Relaxed crystal structures

Mn2BiSb (P-6m2), relaxed in r2SCAN:
{"group": "P-6m2", "cell": {"a": 8.447, "c": 5.947}, "sites": [["Mn", "2g", 0, 0, 0.2556], ["Mn", "6n", 0.5067, 0.4933, 0.2537], ["Bi", "3j", 0.168, 0.832, 0], ["Sb", "1e", "2/3", "1/3", 0], ["Sb", "3k", 0.8346, 0.1654, 0.5], ["Bi", "1d", "1/3", "2/3", 0.5]]}
